Relaxed structures from a DFT study of As on C's site in C (Fd-3m)

They can include metastable forms and reference structures, such as a clean host or a free molecule. Learned potentials proposed many of the starting structures, and made any amorphous part.

A periodic cell (AsC255, charge +1), relaxed in HSE06:
256
Lattice="-7.0907 7.0907 7.0907 7.0907 -7.0907 7.0907 7.0907 7.0907 -7.0907" pbc="T T T"
C 6.202 6.202 -6.199
C 7.087 5.32 -5.317
C 5.317 7.09 -5.314
C 6.202 4.432 -4.431
C 4.432 6.204 -4.43
C 3.548 3.546 -3.545
C 7.087 3.546 -3.546
C 5.318 5.318 -3.545
C 3.548 7.094 -3.544
C 2.666 2.661 -2.656
C 9.734 2.659 -2.659
C 4.433 4.432 -2.659
C 7.972 4.434 -2.661
C 2.666 6.212 -2.659
C 6.203 6.204 -2.661
C 4.433 7.978 -2.66
C 3.548 1.773 -1.772
C 7.087 1.772 -1.772
C 5.318 3.542 -1.776
C 8.857 3.547 -1.771
C 1.786 3.552 -1.766
C 3.548 5.32 -1.773
C 7.089 5.316 -1.776
C 1.774 7.094 -1.773
C 5.318 7.09 -1.776
C 3.544 8.864 -1.776
C 10.592 1.763 -1.729
C 2.663 0.888 -0.884
C 6.202 0.887 -0.886
C 9.72 0.882 -0.856
C 0.915 2.663 -0.856
C 4.433 2.658 -0.886
C 7.972 2.657 -0.884
C 2.666 4.435 -0.882
C 6.204 4.424 -0.894
C 0.89 6.212 -0.882
C 4.433 6.202 -0.891
C 2.656 7.979 -0.891
C 0.001 -0.002 0.006
C 3.546 0.003 -0.002
C 7.087 0.001 0.002
C 10.629 -0.006 0.014
C 1.787 1.774 0.015
C 5.318 1.773 0
C 8.848 1.771 0.015
C 3.548 3.544 0.002
C 7.089 3.542 -0.002
C 0.006 3.552 0.014
C 1.774 5.32 0.002
C 5.319 5.303 -0.015
C -0.002 7.094 0.002
C 3.543 7.089 -0.006
C 1.757 8.865 -0.015
C 2.655 -0.879 0.883
C 6.202 -0.882 0.885
C 9.745 -0.89 0.894
C 0.888 0.888 0.891
C 4.432 0.888 0.887
C 7.969 0.886 0.895
C 11.52 0.884 0.894
C -0.885 2.661 0.894
C 2.666 2.659 0.895
C 6.203 2.657 0.887
C 9.747 2.657 0.891
C 0.89 4.435 0.894
C 4.433 4.427 0.885
C 7.98 4.424 0.883
C -0.887 6.212 0.895
C 2.659 6.205 0.887
C 6.208 6.175 0.857
C 0.881 7.979 0.885
C 4.431 7.977 0.872
C 2.629 9.754 0.857
C 0.878 11.526 0.883
C 5.327 7.047 1.729
C 3.501 8.873 1.729
C 3.538 -1.759 1.767
C 7.092 -1.767 1.771
C 10.637 -1.775 1.777
C 1.77 0.003 1.774
C 5.317 0.003 1.772
C 8.861 0.001 1.777
C 0 1.773 1.776
C 3.548 1.773 1.776
C 7.087 1.772 1.776
C 10.635 1.772 1.776
C -1.773 3.546 1.776
C 1.774 3.544 1.777
C 5.318 3.542 1.772
C 8.865 3.542 1.774
C -0.002 5.32 1.777
C 3.543 5.312 1.771
C 7.097 5.304 1.767
C -1.773 7.094 1.776
C 1.766 7.089 1.771
C -0.004 8.864 1.772
C -1.774 10.632 1.776
C 1.758 10.642 1.767
C 9.754 -2.657 2.662
C 2.629 -2.63 2.655
C 6.204 -2.644 2.659
C 0.878 -0.879 2.659
C 4.429 -0.879 2.657
C 7.979 -0.882 2.662
C -0.888 0.888 2.661
C 2.659 0.888 2.66
C 6.202 0.888 2.661
C 9.749 0.887 2.661
C -2.658 2.658 2.661
C 0.886 2.658 2.661
C 4.433 2.657 2.661
C 7.976 2.657 2.66
C -0.887 4.432 2.661
C 2.656 4.427 2.662
C 6.206 4.425 2.657
C -2.658 6.204 2.66
C 0.881 6.202 2.662
C 4.431 6.189 2.659
C -0.888 7.978 2.661
C 2.644 7.977 2.659
C -2.658 9.748 2.661
C 0.879 9.752 2.657
C 3.501 -3.502 3.536
C 1.757 -1.758 3.544
C 5.318 -1.762 3.546
C 8.878 -1.758 3.547
C -0.004 0.003 3.545
C 3.544 0.003 3.545
C 7.091 0.003 3.546
C -1.773 1.773 3.546
C 1.772 1.773 3.546
C 5.317 1.773 3.546
C 8.863 1.773 3.546
C -3.542 3.542 3.545
C -0.004 3.542 3.546
C 3.544 3.542 3.546
C 7.091 3.542 3.545
C -1.773 5.318 3.546
C 1.757 5.303 3.547
C 5.318 5.307 3.546
C -3.543 7.09 3.545
C -0.004 7.09 3.546
C -1.773 8.863 3.546
C 1.762 8.863 3.546
C 7.134 -3.502 3.556
C 3.501 7.047 3.556
C 4.431 -2.644 4.432
C 8.006 -2.63 4.436
C 2.656 -0.882 4.43
C 6.206 -0.879 4.434
C 0.886 0.887 4.43
C 4.433 0.888 4.431
C 7.976 0.888 4.431
C -0.888 2.658 4.43
C 2.659 2.657 4.431
C 6.202 2.657 4.431
C 9.749 2.658 4.43
C -2.659 4.432 4.43
C 0.878 4.424 4.432
C 4.429 4.424 4.434
C 7.979 4.427 4.43
C -4.428 6.202 4.43
C -0.889 6.204 4.432
C 2.629 6.175 4.436
C 6.204 6.189 4.432
C -2.658 7.978 4.431
C 0.879 7.975 4.434
C -0.888 9.748 4.431
C 6.333 -4.302 4.561
C 4.302 7.848 4.561
C 3.543 -1.767 5.32
C 7.097 -1.759 5.325
C 1.774 0.001 5.315
C 5.318 0.003 5.319
C 0 1.772 5.315
C 3.548 1.772 5.315
C 7.087 1.773 5.315
C -1.774 3.546 5.315
C 1.77 3.542 5.317
C 5.317 3.542 5.319
C 8.861 3.544 5.315
C -3.545 5.32 5.315
C -0.004 5.316 5.317
C 3.538 5.304 5.325
C 7.092 5.312 5.32
C -5.313 7.089 5.32
C -1.774 7.094 5.315
C 1.758 7.084 5.325
C 7.134 -5.308 5.362
C 5.327 -3.502 5.362
C 5.308 7.047 5.362
C 6.204 -6.205 6.219
C 4.431 -4.432 6.219
C 2.659 -2.66 6.204
C 6.208 -2.63 6.234
C 0.89 -0.89 6.197
C 4.433 -0.882 6.207
C -0.885 0.884 6.198
C 2.666 0.886 6.197
C 6.203 0.888 6.205
C -2.662 2.661 6.198
C 0.888 2.657 6.2
C 4.432 2.657 6.205
C 7.969 2.659 6.197
C -4.436 4.435 6.197
C -0.889 4.434 6.2
C 2.655 4.424 6.208
C 6.202 4.427 6.207
C -2.66 6.212 6.197
C 0.878 6.2 6.208
C 4.427 6.175 6.234
C 5.317 -5.318 7.102
C 3.543 -3.544 7.097
C 1.774 -1.775 7.089
C 5.319 -1.758 7.106
C 0.006 -0.006 7.077
C 3.548 0.001 7.089
C -1.773 1.773 7.08
C 1.787 1.771 7.076
C 5.318 1.773 7.091
C 0.001 3.547 7.085
C 3.546 3.542 7.093
C 7.087 3.544 7.089
C -3.552 3.552 7.077
C -5.321 5.32 7.089
C -1.775 5.333 7.076
C 1.77 5.316 7.093
C 5.316 5.303 7.106
C 0.915 0.882 7.948
C -2.664 4.461 7.948
C 4.433 -2.657 7.982
C 2.666 -0.89 7.973
C 4.433 0.887 7.977
C -0.887 2.659 7.962
C 2.663 2.657 7.975
C 6.202 2.658 7.977
C 0.885 4.431 7.978
C 4.431 4.424 7.985
C 0.043 1.763 8.82
C -1.783 3.589 8.82
C 3.548 -1.775 8.865
C 1.786 -0.006 8.857
C 3.548 1.772 8.863
C 1.778 3.547 8.862
C -0.757 0.757 9.621
C -2.789 2.788 9.621
C 2.666 -2.667 9.75
C 0.915 -0.916 9.746
C 2.666 0.884 9.748
C 0.901 2.659 9.75
C 1.787 -1.788 10.634
C 0.043 -0.044 10.626
As -1.773 1.773 10.636
C 1.783 1.773 10.636
C 0.901 0.886 11.523
C 0.885 -0.886 13.295

A periodic cell (AsC255, net moment 1 μB), relaxed in HSE06:
256
Lattice="-7.0907 7.0907 7.0907 7.0907 -7.0907 7.0907 7.0907 7.0907 -7.0907" pbc="T T T"
C 7.09 7.09 -7.089
C 6.204 6.205 -6.203
C 7.095 5.323 -5.317
C 5.317 7.091 -5.319
C 6.215 4.442 -4.431
C 4.431 6.207 -4.432
C 5.314 8.864 -3.551
C 7.096 3.549 -3.545
C 3.555 3.562 -3.536
C 5.322 5.324 -3.546
C 3.544 10.631 -3.545
C 6.215 2.665 -2.653
C 4.437 4.441 -2.654
C 7.98 4.431 -2.662
C 2.658 6.206 -2.659
C 6.202 6.208 -2.664
C 4.421 7.977 -2.67
C 2.671 2.694 -2.624
C 3.555 1.782 -1.756
C 7.096 1.773 -1.768
C 5.322 3.549 -1.769
C 8.866 3.534 -1.784
C 1.778 3.56 -1.757
C 3.545 5.323 -1.77
C 7.09 5.318 -1.777
C 1.772 7.09 -1.772
C 5.299 7.095 -1.791
C 3.539 8.863 -1.776
C 1.768 10.618 -1.754
C 2.662 0.888 -0.88
C 6.215 0.887 -0.876
C 9.749 0.885 -0.886
C 13.294 0.883 -0.884
C 0.889 2.659 -0.884
C 4.437 2.663 -0.877
C 7.98 2.656 -0.886
C 11.526 2.653 -0.89
C 2.659 4.44 -0.877
C 6.206 4.433 -0.884
C 9.751 4.409 -0.909
C 0.887 6.204 -0.886
C 4.427 6.207 -0.889
C 2.656 7.976 -0.886
C 6.169 7.982 -0.921
C 0.885 9.739 -0.876
C 4.422 9.754 -0.892
C 2.656 11.52 -0.882
C 0.884 13.292 -0.88
C 7.047 7.107 -0.057
C 3.546 0.001 0.003
C 7.095 0.001 0.005
C 10.631 -0.001 0.004
C 1.773 1.773 0.002
C 5.322 1.772 0.006
C 8.864 1.77 0.001
C 12.411 1.769 -0.001
C 0.003 3.543 -0.001
C 3.545 3.548 0.005
C 7.09 3.54 0.001
C 10.641 3.535 -0.005
C 1.773 5.322 0.004
C 5.313 5.317 0
C 8.87 5.285 -0.032
C 0.002 7.089 0.001
C 3.542 7.092 0
C 1.771 8.858 0.005
C 5.301 8.872 -0.01
C 0 10.632 0.006
C 3.54 10.638 0
C 1.771 12.408 0.003
C 2.657 -0.885 0.888
C 6.204 -0.885 0.887
C 9.747 -0.885 0.888
C 0.887 0.885 0.887
C 4.431 0.885 0.889
C 7.978 0.884 0.889
C 11.522 0.885 0.886
C -0.881 2.653 0.885
C 2.658 2.659 0.888
C 6.202 2.654 0.891
C 9.751 2.653 0.885
C 0.887 4.432 0.886
C 4.427 4.429 0.89
C 7.975 4.417 0.89
C -0.881 6.202 0.885
C 2.657 6.206 0.888
C 6.19 6.204 0.886
C 0.888 7.975 0.889
C 4.426 7.979 0.883
C 2.657 9.749 0.887
C -0.881 9.752 0.891
C 0.887 11.522 0.889
C 3.541 -1.769 1.772
C 7.09 -1.771 1.772
C 10.636 -1.77 1.774
C 1.772 0 1.772
C 5.317 -0.001 1.773
C 8.862 -0.001 1.773
C 0.002 1.77 1.771
C 3.54 1.768 1.774
C 7.089 1.768 1.775
C 10.635 1.77 1.771
C -1.762 3.534 1.77
C 1.772 3.545 1.772
C 5.299 3.527 1.777
C 8.861 3.536 1.775
C 0.002 5.318 1.771
C 3.542 5.317 1.774
C 7.046 5.261 1.79
C -1.764 7.092 1.775
C 1.773 7.091 1.773
C 5.309 7.089 1.771
C 0.004 8.864 1.775
C 3.543 8.864 1.772
C 1.773 10.636 1.773
C -1.755 10.654 1.777
C 2.659 -2.659 2.658
C 6.203 -2.657 2.656
C 9.753 -2.654 2.661
C 0.888 -0.884 2.657
C 4.431 -0.887 2.658
C 7.978 -0.886 2.658
C -0.888 0.887 2.656
C 2.656 0.884 2.657
C 6.203 0.883 2.66
C 9.747 0.884 2.657
C 4.421 2.648 2.66
C 0.885 2.66 2.656
C 7.973 2.651 2.663
C 11.522 2.656 2.656
C -0.884 4.431 2.656
C 2.656 4.432 2.658
C 6.169 4.396 2.664
C 9.746 4.417 2.661
C -2.645 6.208 2.661
C 0.888 6.207 2.657
C 4.426 6.201 2.661
C -0.879 7.981 2.663
C 2.658 7.976 2.658
C 6.2 7.97 2.653
C -2.624 9.785 2.664
C 0.889 9.75 2.66
C 4.43 9.75 2.656
C 7.841 6.034 2.795
C 1.774 -1.772 3.543
C 5.32 -1.774 3.542
C 8.864 -1.771 3.546
C -0.001 0.002 3.541
C 3.545 -0.002 3.543
C 7.093 -0.002 3.543
C 10.631 0.001 3.541
C 1.77 1.773 3.541
C 5.314 1.766 3.546
C 8.861 1.768 3.546
C -0.001 3.549 3.539
C 3.539 3.541 3.545
C -1.768 5.318 3.546
C 1.771 5.323 3.541
C 0.004 7.093 3.546
C 3.543 7.09 3.546
C 1.774 8.861 3.543
C 5.317 8.86 3.543
C 3.546 10.634 3.542
C 7.08 3.527 3.556
C 5.301 5.307 3.555
C 8.846 5.261 3.589
C -3.489 7.108 3.589
C 7.054 7.068 3.582
C -1.755 8.873 3.556
C 4.435 -2.663 4.426
C 7.98 -2.657 4.432
C 2.66 -0.888 4.426
C 6.21 -0.888 4.426
C 0.882 0.89 4.424
C 4.431 0.883 4.429
C 7.976 0.883 4.433
C 6.198 2.647 4.438
C -0.893 2.665 4.42
C 2.654 2.661 4.427
C 9.745 2.654 4.434
C -2.661 4.433 4.429
C 0.885 4.442 4.421
C 4.422 4.426 4.436
C -4.432 6.204 4.446
C -0.881 6.208 4.434
C 2.657 6.205 4.432
C 0.889 7.977 4.433
C 4.429 7.974 4.432
C 2.66 9.743 4.426
C 7.972 4.396 4.467
C 6.169 6.191 4.467
C -2.624 7.982 4.467
C 5.321 -3.549 5.314
C 3.55 -1.778 5.308
C 7.094 -1.774 5.316
C 1.771 0.001 5.309
C 5.329 -0.003 5.307
C -0.01 1.782 5.3
C 3.544 1.773 5.313
C 7.09 1.766 5.322
C -1.777 3.549 5.314
C 5.314 3.54 5.322
C 1.768 3.563 5.3
C -3.545 5.317 5.323
C 0 5.324 5.314
C 3.54 5.318 5.321
C 7.081 5.308 5.335
C -5.317 7.089 5.327
C -1.755 7.095 5.337
C 1.773 7.091 5.318
C 5.303 7.085 5.333
C 3.546 8.86 5.316
C 6.21 -2.663 6.201
C 0.884 -0.883 6.19
C 4.454 -0.888 6.182
C 2.655 0.888 6.19
C 6.207 0.883 6.204
C 0.881 2.694 6.169
C 4.429 2.656 6.206
C -0.891 4.441 6.199
C 2.655 4.436 6.202
C 6.2 4.426 6.214
C -2.657 6.207 6.209
C 0.887 6.207 6.205
C 4.422 6.204 6.213
C 1.755 1.816 7.034
C 5.328 -1.778 7.086
C 3.578 -0.008 7.058
C 5.322 1.773 7.091
C 3.545 3.55 7.091
C -0.009 3.562 7.081
C -1.776 5.322 7.091
C 1.771 5.321 7.09
C 5.315 5.318 7.096
C 0.751 1.021 7.807
C 2.766 -0.993 7.87
C 4.454 -2.682 7.976
C 4.446 0.888 7.981
C -0.922 2.694 7.965
C 2.659 2.673 7.977
C -2.668 4.44 7.977
C 0.884 4.437 7.974
C 4.434 4.436 7.98
C -0.037 1.809 8.841
C 3.578 -1.805 8.856
As 1.719 0.053 8.917
C 3.602 1.816 8.881
C -1.788 3.56 8.858
C 1.774 3.554 8.862
C 0.893 2.662 9.743
C 2.829 1.022 9.885
C 0.002 3.546 10.633
C 1.795 1.809 10.673
C 0.893 0.879 11.526
C -0.883 2.655 11.519
C 0.002 1.77 12.41

A periodic cell (AsC255, charge +1), relaxed in DD-r2SCAN (17.3% exact exchange):
256
Lattice="-7.0916 7.0916 7.0916 7.0916 -7.0916 7.0916 7.0916 7.0916 -7.0916" pbc="T T T"
C 6.202 6.203 -6.2
C 7.087 5.321 -5.317
C 5.317 7.091 -5.315
C 6.202 4.432 -4.431
C 4.432 6.205 -4.43
C 3.548 3.546 -3.545
C 7.087 3.546 -3.546
C 5.318 5.319 -3.545
C 3.548 7.095 -3.545
C 2.666 2.662 -2.657
C 9.735 2.66 -2.659
C 4.433 4.432 -2.659
C 7.972 4.434 -2.661
C 2.666 6.213 -2.659
C 6.204 6.205 -2.661
C 4.432 7.979 -2.661
C 3.548 1.773 -1.772
C 7.087 1.772 -1.772
C 5.318 3.542 -1.776
C 8.858 3.547 -1.771
C 1.786 3.552 -1.766
C 3.548 5.321 -1.774
C 7.09 5.317 -1.776
C 1.774 7.095 -1.774
C 5.318 7.091 -1.776
C 3.544 8.865 -1.776
C 10.593 1.763 -1.729
C 2.663 0.889 -0.884
C 6.202 0.887 -0.886
C 9.721 0.882 -0.857
C 0.915 2.663 -0.857
C 4.433 2.659 -0.886
C 7.972 2.657 -0.884
C 2.666 4.436 -0.882
C 6.204 4.424 -0.894
C 0.889 6.213 -0.882
C 4.433 6.203 -0.891
C 2.656 7.98 -0.891
C 0.001 -0.002 0.006
C 3.546 0.004 -0.002
C 7.087 0.001 0.002
C 10.63 -0.006 0.015
C 1.786 1.775 0.015
C 5.318 1.773 0
C 8.849 1.771 0.015
C 3.548 3.545 0.002
C 7.09 3.542 -0.002
C 0.005 3.552 0.015
C 1.774 5.321 0.003
C 5.32 5.304 -0.014
C -0.002 7.095 0.002
C 3.543 7.09 -0.005
C 1.757 8.866 -0.014
C 2.655 -0.879 0.883
C 6.202 -0.882 0.885
C 9.746 -0.89 0.894
C 0.887 0.889 0.892
C 4.432 0.888 0.887
C 7.969 0.886 0.895
C 11.52 0.884 0.894
C -0.885 2.662 0.894
C 2.666 2.659 0.895
C 6.204 2.657 0.887
C 9.748 2.657 0.892
C 0.889 4.436 0.894
C 4.433 4.427 0.885
C 7.981 4.425 0.883
C -0.888 6.213 0.895
C 2.659 6.206 0.887
C 6.208 6.176 0.858
C 0.881 7.98 0.885
C 4.431 7.978 0.872
C 2.629 9.755 0.858
C 0.878 11.528 0.883
C 5.328 7.048 1.73
C 3.501 8.875 1.73
C 3.538 -1.759 1.767
C 7.092 -1.767 1.772
C 10.637 -1.775 1.777
C 1.77 0.004 1.774
C 5.317 0.003 1.773
C 8.861 0.001 1.777
C -0.001 1.773 1.777
C 3.548 1.774 1.777
C 7.087 1.772 1.777
C 10.636 1.772 1.777
C -1.774 3.546 1.777
C 1.774 3.545 1.777
C 5.318 3.542 1.773
C 8.865 3.542 1.774
C -0.002 5.321 1.777
C 3.543 5.313 1.772
C 7.097 5.305 1.767
C -1.773 7.095 1.777
C 1.766 7.09 1.772
C -0.005 8.865 1.773
C -1.775 10.634 1.777
C 1.758 10.644 1.767
C 9.755 -2.657 2.662
C 2.629 -2.63 2.656
C 6.204 -2.644 2.66
C 0.878 -0.879 2.66
C 4.429 -0.879 2.657
C 7.979 -0.882 2.662
C -0.889 0.888 2.661
C 2.658 0.888 2.66
C 6.203 0.888 2.661
C 9.75 0.887 2.662
C -2.659 2.658 2.661
C 0.885 2.659 2.662
C 4.432 2.658 2.661
C 7.977 2.657 2.66
C -0.888 4.432 2.662
C 2.656 4.427 2.662
C 6.206 4.425 2.657
C -2.659 6.205 2.66
C 0.881 6.203 2.662
C 4.431 6.19 2.66
C -0.889 7.979 2.661
C 2.643 7.978 2.66
C -2.659 9.75 2.661
C 0.878 9.753 2.657
C 3.501 -3.502 3.536
C 1.757 -1.758 3.544
C 5.318 -1.762 3.546
C 8.878 -1.758 3.548
C -0.005 0.003 3.546
C 3.544 0.003 3.546
C 7.091 0.003 3.547
C -1.774 1.773 3.546
C 1.772 1.773 3.546
C 5.318 1.773 3.546
C 8.863 1.773 3.546
C -3.544 3.542 3.546
C -0.005 3.542 3.547
C 3.544 3.542 3.547
C 7.091 3.542 3.546
C -1.774 5.319 3.546
C 1.757 5.304 3.548
C 5.318 5.308 3.546
C -3.543 7.091 3.546
C -0.005 7.091 3.547
C -1.774 8.864 3.546
C 1.761 8.864 3.546
C 7.134 -3.502 3.557
C 3.501 7.048 3.557
C 4.431 -2.644 4.433
C 8.006 -2.63 4.437
C 2.656 -0.882 4.43
C 6.206 -0.879 4.435
C 0.885 0.887 4.431
C 4.432 0.888 4.431
C 7.977 0.888 4.432
C -0.889 2.658 4.431
C 2.658 2.657 4.432
C 6.203 2.658 4.431
C 9.75 2.659 4.431
C -2.66 4.432 4.431
C 0.878 4.424 4.433
C 4.429 4.425 4.435
C 7.979 4.427 4.43
C -4.429 6.203 4.43
C -0.89 6.205 4.432
C 2.629 6.176 4.437
C 6.204 6.19 4.433
C -2.659 7.979 4.431
C 0.878 7.976 4.435
C -0.889 9.75 4.431
C 6.331 -4.305 4.56
C 4.304 7.851 4.56
C 3.543 -1.767 5.321
C 7.097 -1.759 5.325
C 1.774 0.001 5.316
C 5.318 0.003 5.32
C -0.001 1.772 5.316
C 3.548 1.772 5.316
C 7.087 1.774 5.316
C -1.775 3.546 5.316
C 1.77 3.542 5.318
C 5.317 3.542 5.32
C 8.861 3.545 5.316
C -3.546 5.321 5.316
C -0.005 5.317 5.318
C 3.538 5.305 5.325
C 7.092 5.313 5.321
C -5.314 7.09 5.321
C -1.775 7.095 5.316
C 1.758 7.085 5.325
C 7.134 -5.308 5.363
C 5.328 -3.502 5.363
C 5.307 7.048 5.363
C 6.204 -6.205 6.221
C 4.431 -4.432 6.221
C 2.659 -2.66 6.205
C 6.208 -2.63 6.235
C 0.889 -0.89 6.198
C 4.433 -0.882 6.208
C -0.885 0.884 6.198
C 2.666 0.886 6.198
C 6.204 0.888 6.206
C -2.663 2.662 6.198
C 0.887 2.657 6.201
C 4.432 2.657 6.206
C 7.969 2.659 6.198
C -4.437 4.436 6.198
C -0.89 4.434 6.201
C 2.655 4.425 6.209
C 6.202 4.427 6.208
C -2.66 6.213 6.198
C 0.878 6.201 6.209
C 4.427 6.176 6.235
C 5.318 -5.319 7.103
C 3.543 -3.544 7.098
C 1.774 -1.775 7.09
C 5.32 -1.758 7.107
C 0.005 -0.006 7.078
C 3.548 0.001 7.09
C -1.774 1.773 7.081
C 1.786 1.771 7.077
C 5.318 1.773 7.092
C 0.001 3.547 7.086
C 3.546 3.542 7.094
C 7.087 3.545 7.09
C -3.553 3.552 7.078
C -5.322 5.321 7.09
C -1.776 5.333 7.077
C 1.77 5.316 7.094
C 5.316 5.304 7.107
C 0.915 0.882 7.949
C -2.664 4.461 7.949
C 4.433 -2.657 7.983
C 2.666 -0.89 7.975
C 4.433 0.887 7.979
C -0.887 2.66 7.963
C 2.663 2.657 7.976
C 6.202 2.659 7.979
C 0.885 4.432 7.979
C 4.431 4.424 7.986
C 0.042 1.763 8.821
C -1.784 3.589 8.821
C 3.548 -1.775 8.866
C 1.786 -0.006 8.859
C 3.548 1.772 8.864
C 1.778 3.547 8.863
C -0.76 0.759 9.624
C -2.788 2.787 9.624
C 0.915 -0.916 9.747
C 2.666 0.884 9.749
C 2.666 -2.667 9.751
C 0.901 2.66 9.751
C 1.786 -1.788 10.636
C 0.042 -0.044 10.628
As -1.774 1.773 10.638
C 1.783 1.773 10.638
C 0.901 0.886 11.525
C 0.885 -0.886 13.297
